Relaxed structures from a DFT study of self-trapped holes (a peroxide at charge +2) in amorphous In-Ga-Zn oxide (In:Ga:Zn = 4:1:1)

They can include metastable forms and reference structures, such as a clean host or a free molecule. Learned potentials proposed many of the starting structures, and made any amorphous part.

A periodic cell (Ga12In48O102Zn12, charge +2), relaxed in r2SCAN:
174
Lattice="13.1745 0 0 0 13.1745 0 0 0 13.1745" pbc="T T T"
O 6.976 9.412 0.09
In 7.783 0.319 0.196
In 10.204 3.714 0.312
Zn 3.621 8.671 0.337
In 5.658 11.044 0.319
O 1.19 12.762 0.447
Ga 2.902 0.194 0.493
Ga 10.929 7.137 0.523
O 7.819 6.616 0.606
O 12.746 7.217 0.68
O 1.366 3.399 0.811
O 4.855 7.099 0.936
Ga 10.692 10.69 0.863
Ga 6.544 7.894 0.967
O 6.282 1.779 1.139
O 12.609 10.386 1.096
In 0.544 5.421 1.246
O 2.097 9.737 1.243
O 9.029 1.69 1.321
Zn 12.932 2.518 1.361
O 4.072 12.209 1.373
O 11.178 12.445 1.411
O 3.543 1.642 1.455
O 3.746 4.69 1.569
O 7.002 12.255 1.742
O 11.997 4.286 1.856
O 4.756 9.709 1.88
O 9.218 4.346 2.046
In 0.431 8.659 2.061
In 0.001 12.336 2.116
Zn 5.384 0.333 2.196
In 7.592 3.017 2.2
Ga 2.832 3.167 2.157
O 10.239 7.194 2.235
O 9.637 10.158 2.321
O 1.582 6.813 2.357
Ga 3.207 10.83 2.376
In 10.44 0.81 2.54
O 12.607 1.163 2.694
In 5.027 5.836 2.695
In 8.404 6.296 2.658
O 6.734 7.719 2.838
Zn 8.316 11.463 2.966
O 6.797 4.893 3.157
O 1.795 11.981 3.15
Ga 10.345 8.742 3.287
O 1.512 3.099 3.482
O 12.123 9.018 3.489
In 10.807 4.306 3.632
In 5.556 9.267 3.74
O 4.191 3.413 3.859
O 10.238 2.306 4.013
Ga 2.215 7.073 4.037
O 4.114 7.216 3.999
O 4.886 0.449 4.072
O 9.529 12.753 4.063
O 7.163 2.442 4.205
O 1.548 8.773 4.235
O 3.969 10.826 4.215
O 6.994 10.795 4.325
O 9.297 5.504 4.549
In 13.092 2.038 4.557
Ga 5.347 2.19 4.598
O 9.219 8.34 4.669
In 2.768 12.854 4.78
O 12.33 3.901 5.02
In 2.583 3.747 5.143
O 1.875 5.7 5.16
In 8.851 1.382 5.271
In 7.605 4.509 5.281
Zn 12.858 8.777 5.263
Zn 2.544 9.941 5.352
O 12.585 0.225 5.507
In 5.827 12.15 5.491
O 12.062 6.948 5.59
In 10.914 12.103 5.625
O 1.822 1.366 5.71
O 6.103 8.566 5.742
Zn 0.044 5.38 5.831
In 8.035 9.605 5.825
In 4.914 6.88 5.894
O 5.827 5.112 6.129
Zn 9.548 6.95 6.065
O 11.845 10.308 6.192
O 7.223 0.367 6.258
O 1.668 11.589 6.252
O 5.112 2.42 6.416
O 4.154 12.937 6.501
O 8.339 3.024 6.608
O 9.301 11.071 6.583
O 9.934 0.451 6.857
O 11.339 7 6.903
O 3.732 9.771 6.929
O 0.934 8.579 6.977
Ga 0.529 0.446 7.059
O 2.505 3.635 7.195
O 8.365 5.772 7.235
O 3.449 7.08 7.232
O 6.637 10.949 7.254
In 3.421 1.757 7.458
O 8.957 8.543 7.468
In 6.72 2.032 7.638
In 0.24 10.519 7.572
O 12.754 1.973 7.773
O 0.365 5.386 7.753
In 5.593 9.259 7.825
In 3.181 11.699 7.834
In 8.209 12.415 7.838
Zn 6.29 5.42 8.02
Ga 2.618 8.574 8.061
In 10.3 10.014 8.195
O 12.675 12.419 8.205
O 2.014 0.411 8.317
In 2.651 5.464 8.321
In 9.071 4.201 8.353
In 12.933 7.339 8.366
In 11.029 0.95 8.505
O 6.407 7.408 8.527
In 0.279 3.591 8.806
O 12.155 9.348 8.896
O 1.973 10.242 8.867
O 6.975 3.693 9.012
O 7.174 0.625 9.134
O 9.698 2.46 9.219
O 4.619 5.345 9.162
O 1.795 7.294 9.243
In 8.502 7.446 9.152
O 9.793 11.93 9.182
O 4.251 1.839 9.416
O 4.312 8.923 9.471
O 4.123 12.113 9.695
O 1.893 4.274 9.892
O 9.374 5.658 9.929
Zn 13.03 12.217 10.124
O 9.719 9.069 10.163
In 5.14 3.673 10.344
In 2.513 0.6 10.397
O 12.103 3.758 10.442
In 5.242 7.184 10.378
O 11.693 0.579 10.479
O 12.412 6.978 10.469
In 5.553 0.246 10.557
In 3.173 10.394 10.614
In 8.2 2.233 10.69
Zn 11.191 5.475 10.819
O 7.493 7.633 11.049
In 11.818 9.019 11.019
O 1.582 11.944 10.984
O 0.947 1.865 11.121
In 10.21 12.294 11.223
Ga 12.262 2.114 11.318
In 1.384 7.176 11.286
O 6.202 2.119 11.395
O 12.013 11.127 11.429
O 5.864 5.449 11.577
O 0.811 9.124 11.593
O 9.025 0.7 11.768
O 3.546 7.369 11.76
In 1.788 3.61 11.868
In 8.021 5.696 11.908
In 8.634 9.239 12.017
O 3.749 0.667 12.083
O 3.867 3.616 12.077
O 6.45 12.393 12.117
O 8.571 3.708 12.155
O 4.042 10.212 12.401
O 1.648 5.6 12.579
O 10.411 5.716 12.634
In 0.791 10.873 12.693
O 9.365 11.146 12.748
In 4.013 5.602 12.839
O 10.571 8.767 12.86
Zn 4.872 2.191 13.015
O 11.697 2.348 13.02

A periodic cell (Ga12In48O102Zn12, charge +2), relaxed in HSE06:
174
Lattice="13.1745 0 0 0 13.1745 0 0 0 13.1745" pbc="T T T"
O 6.929 9.364 0.052
In 7.761 0.304 0.22
In 10.19 3.762 0.285
In 5.658 11.019 0.312
Zn 3.636 8.661 0.363
O 1.213 12.726 0.437
Ga 2.926 0.149 0.462
Ga 10.909 7.147 0.527
O 7.83 6.617 0.588
O 12.723 7.23 0.67
O 1.269 3.405 0.752
Ga 10.702 10.707 0.881
O 4.885 6.993 1.039
Ga 6.533 7.864 1.009
O 12.617 10.404 1.079
O 6.275 1.784 1.158
In 0.514 5.451 1.2
Zn 12.84 2.529 1.337
O 2.102 9.728 1.267
O 3.511 1.632 1.396
O 9.002 1.619 1.369
O 4.088 12.195 1.379
O 3.643 4.633 1.533
O 11.2 12.447 1.456
O 6.999 12.225 1.746
O 11.991 4.314 1.851
O 4.764 9.684 1.873
Ga 2.694 3.123 2.006
O 9.221 4.319 2.028
In 0.425 8.663 2.029
In 0.026 12.349 2.104
Zn 5.398 0.312 2.214
In 7.621 2.982 2.229
O 10.211 7.203 2.229
O 1.566 6.819 2.317
O 9.659 10.172 2.338
Ga 3.211 10.82 2.383
In 10.44 0.795 2.579
In 8.395 6.282 2.633
O 12.611 1.176 2.694
In 4.943 5.591 2.769
O 6.883 7.843 2.84
Zn 8.327 11.462 2.989
O 6.827 4.896 3.138
O 1.807 12.005 3.153
Ga 10.344 8.738 3.29
O 12.132 8.973 3.45
O 1.615 3.004 3.492
In 10.805 4.284 3.623
In 5.616 9.281 3.718
O 4.339 3.585 3.923
O 10.199 2.311 4.011
Ga 2.23 7.071 3.985
O 4.131 7.108 3.977
O 4.893 0.502 4.083
O 9.545 12.756 4.106
O 7.191 2.458 4.232
O 1.575 8.758 4.245
O 3.984 10.81 4.195
O 7.004 10.82 4.362
In 13.152 2.024 4.548
O 9.313 5.5 4.521
Ga 5.378 2.232 4.621
O 9.277 8.388 4.727
In 2.767 12.845 4.795
O 12.364 3.879 4.963
In 2.649 3.807 5.09
O 1.841 5.693 5.083
Zn 12.875 8.793 5.23
In 8.864 1.384 5.302
In 7.645 4.532 5.305
Zn 2.576 9.932 5.354
O 12.569 0.264 5.53
In 5.84 12.173 5.507
O 12.083 6.965 5.614
O 1.817 1.339 5.734
O 6.101 8.581 5.731
In 10.929 12.108 5.658
Zn 0.04 5.375 5.805
In 4.919 6.9 5.877
In 8.05 9.619 5.851
O 5.87 5.156 6.124
Zn 9.576 6.962 6.073
O 11.919 10.346 6.122
O 7.242 0.362 6.277
O 1.688 11.564 6.251
O 5.123 2.388 6.441
O 4.153 12.913 6.488
O 8.338 3.024 6.625
O 9.337 11.063 6.63
O 9.935 0.449 6.893
O 11.375 7.022 6.895
O 0.942 8.586 7.009
O 3.745 9.764 6.953
Ga 0.519 0.466 7.073
O 2.564 3.667 7.122
O 8.412 5.765 7.214
O 3.454 7.071 7.22
O 6.655 10.936 7.266
In 3.406 1.779 7.454
O 8.938 8.557 7.508
In 6.731 2.03 7.649
In 0.238 10.52 7.565
O 0.372 5.397 7.736
O 12.747 1.986 7.809
In 5.601 9.254 7.827
In 3.172 11.7 7.828
In 8.208 12.409 7.855
Zn 6.248 5.42 8.023
Ga 2.621 8.57 8.062
O 12.681 12.423 8.199
O 2.02 0.42 8.315
In 2.65 5.456 8.303
In 10.258 10.015 8.268
In 9.031 4.208 8.376
In 12.944 7.356 8.361
In 11.019 0.994 8.515
O 6.399 7.399 8.527
In 0.229 3.634 8.797
O 12.131 9.373 8.887
O 1.991 10.239 8.88
O 6.944 3.707 8.999
O 7.158 0.623 9.135
O 9.663 2.472 9.234
O 4.592 5.353 9.185
In 8.484 7.442 9.162
O 9.739 11.905 9.227
O 1.815 7.279 9.251
O 4.222 1.848 9.416
O 4.344 8.925 9.491
O 4.141 12.121 9.669
O 1.899 4.209 9.828
O 9.348 5.663 9.929
Zn 13.015 12.221 10.118
O 9.705 9.051 10.195
In 5.117 3.672 10.336
In 2.498 0.615 10.387
O 12.094 3.768 10.438
O 12.408 6.993 10.432
In 5.239 7.187 10.386
O 11.666 0.593 10.473
In 5.545 0.251 10.559
In 3.223 10.431 10.598
In 8.194 2.222 10.717
Zn 11.177 5.504 10.805
O 7.481 7.622 11.039
In 11.799 9.018 11.018
O 1.583 11.951 10.967
O 0.938 1.866 11.156
In 10.193 12.296 11.237
Ga 12.256 2.123 11.312
In 1.397 7.207 11.282
O 6.189 2.13 11.378
O 11.998 11.135 11.416
O 5.844 5.453 11.574
O 0.749 9.107 11.621
O 8.988 0.679 11.784
In 1.785 3.633 11.819
O 3.557 7.373 11.817
In 7.982 5.698 11.904
In 8.625 9.219 12.045
O 3.749 0.648 12.052
O 3.852 3.63 12.07
O 8.564 3.725 12.138
O 6.417 12.409 12.139
O 4.014 10.223 12.408
O 1.608 5.6 12.529
O 10.427 5.725 12.628
In 0.773 10.876 12.663
O 9.38 11.131 12.758
In 4.032 5.603 12.858
O 10.56 8.759 12.851
Zn 4.868 2.182 13.007
O 11.631 2.364 12.991

A periodic cell (Ga12In48O102Zn12), relaxed in r2SCAN:
174
Lattice="13.1745 0 0 0 13.1745 0 0 0 13.1745" pbc="T T T"
In 7.718 0.314 0.204
In 10.261 3.776 0.228
O 6.958 9.415 0.169
Zn 3.62 8.645 0.331
In 5.618 11.029 0.36
O 1.176 12.741 0.446
Ga 2.91 0.106 0.456
O 7.87 6.671 0.548
Ga 10.937 7.167 0.463
O 1.241 3.438 0.696
O 12.748 7.286 0.665
Ga 10.706 10.699 0.854
O 4.883 6.979 0.997
Ga 6.525 7.862 1.012
O 6.214 1.807 1.141
In 0.554 5.494 1.137
O 2.08 9.808 1.097
O 12.6 10.37 1.14
O 3.472 1.604 1.396
O 8.926 1.571 1.417
Zn 12.874 2.536 1.378
O 4.043 12.158 1.428
O 11.217 12.458 1.39
O 3.67 4.587 1.484
O 12.023 4.346 1.778
O 6.954 12.237 1.773
Ga 2.649 3.119 1.928
O 4.672 9.631 1.934
O 9.263 4.312 1.986
In 0.496 8.692 2.038
O 1.742 6.873 2.133
In 0.021 12.353 2.129
Zn 5.328 0.354 2.219
In 7.598 3.016 2.189
O 10.263 7.225 2.183
O 9.739 10.196 2.379
In 10.461 0.81 2.525
Ga 3.145 10.724 2.478
In 8.44 6.3 2.602
O 12.642 1.178 2.731
In 4.976 5.553 2.731
O 6.91 7.849 2.84
Zn 8.32 11.462 2.975
O 6.883 4.916 3.089
O 1.78 11.961 3.193
Ga 10.424 8.732 3.275
O 1.596 3.043 3.441
In 10.833 4.278 3.543
O 12.239 8.772 3.599
Ga 2.369 7.214 3.821
O 2.039 9.025 3.757
In 5.596 9.26 3.752
O 10.306 2.296 4.022
O 4.371 3.719 3.959
O 4.244 7.074 3.993
O 4.865 0.623 4.082
O 9.541 12.767 4.062
O 7.229 2.526 4.241
O 7.041 10.781 4.347
O 4.074 10.967 4.285
O 9.417 5.545 4.461
In 13.121 2.064 4.599
Ga 5.401 2.341 4.655
O 9.39 8.376 4.729
In 2.776 12.895 4.794
O 12.397 3.993 4.913
O 1.68 5.898 4.865
In 2.565 4.014 4.982
In 8.863 1.403 5.267
In 7.81 4.589 5.381
Zn 2.421 9.957 5.387
In 5.792 12.166 5.447
Zn 12.579 8.675 5.472
O 12.536 0.273 5.56
O 1.762 1.38 5.739
Zn 13.085 5.597 5.722
O 6.136 8.552 5.742
In 10.877 12.148 5.654
In 8.076 9.556 5.833
In 5.003 6.825 5.923
Zn 9.858 6.958 6.082
O 7.232 0.361 6.227
O 5.999 5.112 6.195
O 11.834 7.054 6.322
O 11.782 10.357 6.25
O 1.647 11.662 6.263
O 5.201 2.412 6.473
O 4.151 12.987 6.506
O 1.093 8.796 6.603
O 9.271 11.075 6.603
O 8.48 3.036 6.659
O 9.903 0.463 6.893
O 3.735 9.795 6.914
O 2.792 3.757 6.962
Ga 0.509 0.481 7.105
O 8.615 5.791 7.145
O 3.441 7.063 7.152
O 6.626 10.935 7.262
In 3.414 1.827 7.415
O 0.578 5.382 7.529
O 9.086 8.504 7.468
In 6.831 2.079 7.647
In 0.242 10.515 7.57
In 5.559 9.258 7.81
In 3.176 11.722 7.819
In 8.166 12.408 7.829
O 12.694 1.985 7.858
Ga 2.554 8.552 7.938
Zn 6.306 5.346 8.11
In 10.315 10.055 8.21
O 12.675 12.405 8.245
O 2.018 0.447 8.319
In 2.621 5.429 8.254
In 9.417 4.322 8.361
In 12.67 7.034 8.354
O 6.403 7.364 8.461
In 10.988 0.935 8.568
O 11.36 5.126 8.707
In 13.046 3.808 8.787
O 12.152 9.18 8.781
O 1.96 10.213 8.828
O 7.175 0.623 9.133
O 6.955 3.691 9.057
O 1.664 7.307 9.099
O 4.562 5.364 9.186
In 8.458 7.49 9.157
O 9.794 11.965 9.191
O 9.738 2.497 9.308
O 4.208 1.827 9.413
O 4.3 8.891 9.456
O 1.773 4.099 9.661
O 4.139 12.079 9.673
O 9.073 5.7 10.058
O 9.699 9.111 10.174
Zn 13.053 12.228 10.161
In 5.082 3.646 10.323
In 2.53 0.619 10.39
In 5.239 7.204 10.378
O 11.697 0.552 10.542
O 12.425 7.005 10.541
In 5.559 0.22 10.554
In 3.165 10.369 10.593
In 8.176 2.298 10.697
Zn 11.163 5.452 10.724
O 12.398 3.736 10.914
O 7.364 7.757 11.024
In 11.819 9.021 10.968
O 1.611 11.926 10.983
In 1.393 7.237 11.181
In 10.178 12.309 11.249
O 1.009 1.684 11.384
O 6.169 2.111 11.397
O 11.992 11.108 11.417
Ga 12.337 1.977 11.508
O 0.838 9.174 11.516
O 5.812 5.439 11.578
In 1.603 3.664 11.673
O 8.956 0.704 11.759
O 3.533 7.387 11.768
In 7.936 5.703 11.883
O 3.739 3.6 12
In 8.582 9.253 12.042
O 3.802 0.576 12.073
O 6.441 12.348 12.122
O 8.528 3.709 12.228
O 4.102 10.158 12.358
O 1.629 5.626 12.453
O 10.465 5.737 12.577
In 0.807 10.852 12.707
In 3.957 5.58 12.808
O 10.556 8.802 12.835
O 9.346 11.161 12.782
Zn 4.803 2.192 12.976
O 11.558 2.156 13.158

A periodic cell (Ga12In48O102Zn12, charge +1, net moment 1 μB), relaxed in r2SCAN:
174
Lattice="13.1745 0 0 0 13.1745 0 0 0 13.1745" pbc="T T T"
O 7.018 9.462 0.088
In 7.774 0.327 0.177
In 10.248 3.721 0.252
Zn 3.627 8.687 0.325
In 5.657 11.062 0.317
O 1.2 12.721 0.438
Ga 2.896 0.201 0.475
Ga 10.939 7.157 0.499
O 7.797 6.578 0.576
O 12.747 7.219 0.722
O 1.385 3.429 0.796
O 4.878 7.148 0.841
Ga 6.584 7.919 0.9
Ga 10.72 10.689 0.853
O 6.249 1.787 1.107
In 0.538 5.407 1.224
O 12.626 10.353 1.162
Zn 12.98 2.501 1.337
O 2.105 9.707 1.27
O 8.987 1.648 1.359
O 3.501 1.663 1.434
O 4.067 12.23 1.37
O 11.224 12.443 1.389
O 3.815 4.713 1.565
O 7.004 12.262 1.733
O 11.975 4.263 1.765
O 4.786 9.743 1.858
O 9.199 4.32 1.983
In 0.431 8.632 2.136
In 0.03 12.337 2.12
Zn 5.386 0.342 2.188
In 7.557 3.019 2.175
Ga 2.869 3.203 2.193
O 10.199 7.223 2.185
O 9.683 10.189 2.339
O 1.539 6.742 2.414
Ga 3.232 10.833 2.376
In 10.47 0.809 2.5
In 5.097 5.944 2.615
In 8.404 6.278 2.62
O 12.655 1.165 2.697
O 6.774 7.727 2.766
Zn 8.309 11.466 2.97
O 6.796 4.905 3.172
O 1.81 11.982 3.157
Ga 10.308 8.733 3.284
O 1.457 3.243 3.467
In 10.782 4.277 3.513
O 12.095 8.79 3.602
In 5.56 9.237 3.734
O 4.128 3.286 3.845
O 4.204 7.45 3.804
O 10.354 2.277 4.023
Ga 2.315 7.114 3.984
O 9.542 12.767 4.037
O 4.909 0.423 4.064
O 7.181 2.425 4.173
O 1.529 8.752 4.212
O 3.969 10.827 4.209
O 7.003 10.757 4.321
O 9.378 5.513 4.484
In 13.064 2.083 4.553
Ga 5.369 2.172 4.599
O 9.204 8.327 4.672
In 2.781 12.889 4.773
O 12.364 4.043 4.892
In 2.541 3.787 5.148
In 8.858 1.392 5.233
O 2.709 5.84 5.207
In 7.675 4.609 5.32
Zn 2.497 9.966 5.313
Zn 12.726 8.614 5.391
O 12.562 0.288 5.544
In 5.829 12.12 5.484
In 10.894 12.132 5.625
O 1.805 1.413 5.682
In 4.684 6.724 5.745
O 6.077 8.423 5.719
In 7.996 9.544 5.856
O 5.871 5.14 6.14
Zn 9.739 7.003 6.088
O 7.233 0.354 6.233
O 11.822 10.34 6.199
O 1.669 11.62 6.224
Zn 12.218 5.212 6.328
O 5.165 2.41 6.416
O 11.709 7.118 6.396
O 4.163 12.96 6.486
O 8.401 3.045 6.559
O 9.268 11.063 6.561
O 9.922 0.459 6.852
O 0.955 8.627 6.907
O 3.698 9.812 6.893
Ga 0.534 0.52 7.083
O 8.474 5.797 7.137
O 2.613 3.665 7.181
O 6.614 10.862 7.224
O 3.686 7.193 7.437
In 3.461 1.786 7.462
O 9.078 8.507 7.46
In 0.254 10.568 7.531
In 6.804 2.078 7.611
O 0.531 5.48 7.577
In 5.527 9.105 7.717
O 12.777 2.007 7.84
In 3.194 11.717 7.81
In 8.18 12.397 7.817
O 11.337 4.653 7.974
Zn 6.307 5.44 8.018
Ga 2.607 8.613 8.042
In 10.324 10.062 8.17
O 12.695 12.443 8.216
O 2.039 0.425 8.297
In 9.29 4.247 8.264
In 2.666 5.479 8.293
In 12.908 7.358 8.265
In 11.036 0.967 8.499
O 6.477 7.368 8.569
In 13.15 3.799 8.833
O 12.176 9.353 8.847
O 1.974 10.261 8.858
O 7.01 3.723 8.986
O 7.163 0.626 9.101
O 9.69 2.443 9.211
O 4.602 5.332 9.174
O 1.758 7.332 9.181
In 8.532 7.475 9.171
O 9.791 11.95 9.168
O 4.228 1.859 9.441
O 4.381 8.985 9.49
O 4.124 12.155 9.673
O 1.702 4.4 9.859
O 9.293 5.668 9.972
O 9.745 9.111 10.148
Zn 13.053 12.21 10.135
In 5.175 3.68 10.326
In 2.517 0.609 10.389
O 12.392 6.969 10.378
In 5.251 7.206 10.364
In 5.563 0.269 10.542
O 11.712 0.572 10.483
In 3.228 10.43 10.587
In 8.208 2.273 10.662
O 12.149 3.767 10.724
Zn 11.145 5.493 10.771
In 11.83 9.018 10.978
O 1.603 11.926 10.993
O 7.509 7.688 11.073
O 0.981 1.817 11.236
In 1.378 7.152 11.216
In 10.22 12.314 11.213
Ga 12.298 2.046 11.41
O 6.215 2.134 11.388
O 12.025 11.123 11.436
O 5.874 5.46 11.558
O 0.767 9.078 11.61
O 9.01 0.712 11.741
O 3.531 7.367 11.704
In 1.741 3.656 11.808
In 8.029 5.7 11.87
O 3.834 3.634 12.024
In 8.655 9.281 11.995
O 3.767 0.657 12.076
O 6.452 12.392 12.097
O 8.581 3.704 12.16
O 4.017 10.241 12.41
O 1.654 5.632 12.575
O 10.421 5.739 12.619
In 0.814 10.822 12.71
In 4.006 5.607 12.803
O 10.592 8.794 12.844
O 9.388 11.173 12.752
Zn 4.828 2.209 12.993
O 11.65 2.198 13.103

A periodic cell (Ga12In48O102Zn12, charge +1, net moment 1 μB), relaxed in HSE06:
174
Lattice="13.1745 0 0 0 13.1745 0 0 0 13.1745" pbc="T T T"
O 7.034 9.443 0.076
In 7.772 0.304 0.201
In 10.245 3.755 0.248
Zn 3.635 8.699 0.349
In 5.669 11.042 0.318
O 1.22 12.717 0.442
Ga 2.915 0.198 0.471
Ga 10.947 7.17 0.505
O 7.742 6.507 0.585
O 1.393 3.453 0.806
O 4.886 7.152 0.849
O 12.742 7.227 0.758
Ga 6.598 7.907 0.9
Ga 10.738 10.72 0.885
O 6.269 1.772 1.113
In 0.536 5.422 1.22
O 12.638 10.377 1.168
Zn 12.962 2.538 1.327
O 2.111 9.711 1.289
O 8.993 1.601 1.369
O 3.511 1.671 1.41
O 4.074 12.221 1.363
O 11.247 12.459 1.441
O 3.847 4.72 1.567
O 7.011 12.233 1.737
O 11.97 4.293 1.772
O 4.805 9.749 1.865
O 9.198 4.286 1.973
In 0.435 8.644 2.147
In 0.054 12.375 2.12
Zn 5.402 0.316 2.197
In 7.587 2.968 2.209
Ga 2.893 3.207 2.18
O 10.14 7.255 2.152
O 1.554 6.747 2.392
O 9.7 10.2 2.353
Ga 3.235 10.835 2.383
In 10.463 0.803 2.546
In 5.14 5.938 2.611
In 8.405 6.234 2.599
O 12.649 1.201 2.697
O 6.788 7.716 2.764
Zn 8.311 11.459 3
O 6.812 4.882 3.193
O 1.817 12.013 3.16
Ga 10.3 8.727 3.284
O 1.525 3.223 3.483
In 10.781 4.241 3.524
O 12.089 8.749 3.59
In 5.57 9.227 3.733
O 4.168 3.278 3.836
O 4.229 7.425 3.799
O 10.251 2.284 4.009
Ga 2.333 7.121 3.954
O 4.901 0.393 4.074
O 9.544 12.758 4.07
O 7.163 2.348 4.158
O 1.538 8.741 4.208
O 3.953 10.795 4.205
O 6.992 10.749 4.347
In 13.151 2.078 4.542
O 9.381 5.505 4.455
Ga 5.369 2.138 4.605
O 9.228 8.358 4.705
O 12.385 3.994 4.845
In 2.79 12.865 4.79
In 2.617 3.815 5.128
O 2.695 5.86 5.199
In 8.829 1.386 5.254
In 7.679 4.656 5.342
Zn 2.491 9.948 5.335
Zn 12.688 8.635 5.401
O 12.55 0.313 5.54
In 5.831 12.109 5.51
O 1.809 1.379 5.693
O 6.066 8.437 5.731
In 10.892 12.146 5.65
In 4.666 6.753 5.752
In 8.001 9.548 5.878
O 5.853 5.172 6.118
Zn 9.748 7.008 6.1
Zn 12.375 5.272 6.199
O 11.833 10.366 6.197
O 1.668 11.615 6.235
O 7.224 0.338 6.255
O 5.139 2.382 6.418
O 11.723 7.1 6.439
O 8.328 3.043 6.547
O 4.161 12.935 6.49
O 9.273 11.063 6.593
O 9.915 0.464 6.862
O 0.971 8.651 6.928
O 3.703 9.824 6.92
Ga 0.516 0.517 7.078
O 8.467 5.791 7.115
O 2.588 3.674 7.153
O 6.626 10.85 7.241
O 3.665 7.194 7.44
In 3.431 1.8 7.465
O 9.074 8.512 7.485
In 0.254 10.575 7.534
In 6.768 2.06 7.621
O 11.251 4.364 7.71
O 0.492 5.48 7.657
In 5.528 9.116 7.729
In 3.178 11.726 7.819
In 8.175 12.397 7.833
O 12.753 2.006 7.852
Zn 6.269 5.462 8
Ga 2.62 8.632 8.074
In 10.313 10.07 8.194
O 12.695 12.447 8.211
O 2.026 0.442 8.302
In 9.158 4.223 8.289
In 2.639 5.489 8.29
In 12.948 7.397 8.273
In 11.004 0.987 8.51
O 6.471 7.388 8.606
In 0.063 3.766 8.811
O 12.17 9.374 8.844
O 1.977 10.283 8.879
O 6.96 3.735 8.957
O 7.117 0.604 9.094
O 9.595 2.404 9.185
O 4.575 5.336 9.167
O 1.77 7.347 9.21
In 8.534 7.492 9.189
O 9.776 11.958 9.183
O 4.207 1.871 9.435
O 4.361 8.985 9.489
O 4.121 12.17 9.672
O 1.764 4.335 9.852
O 9.341 5.674 9.907
Zn 13.051 12.231 10.131
O 9.751 9.143 10.152
In 5.156 3.686 10.311
In 5.179 7.176 10.326
In 2.51 0.626 10.388
O 12.388 6.991 10.362
O 11.696 0.595 10.477
In 5.553 0.272 10.552
O 12.102 3.769 10.587
In 3.244 10.464 10.592
In 8.206 2.239 10.695
Zn 11.156 5.513 10.792
In 11.829 9.034 10.972
O 1.605 11.946 11
O 7.601 7.665 11.1
O 0.977 1.852 11.223
In 1.379 7.18 11.233
In 10.223 12.315 11.214
O 6.209 2.148 11.362
Ga 12.296 2.091 11.362
O 12.029 11.14 11.426
O 5.866 5.486 11.527
O 0.738 9.083 11.64
O 3.523 7.345 11.714
O 8.987 0.677 11.758
In 1.781 3.66 11.822
In 8.011 5.699 11.861
O 3.86 3.655 12.037
In 8.691 9.278 12.011
O 3.759 0.67 12.063
O 8.615 3.729 12.11
O 6.426 12.409 12.121
O 4.043 10.223 12.396
O 1.616 5.631 12.551
O 10.434 5.75 12.623
In 0.787 10.841 12.702
In 4.028 5.617 12.815
O 10.614 8.784 12.823
O 9.43 11.167 12.76
Zn 4.849 2.207 12.996
O 11.665 2.288 13.049
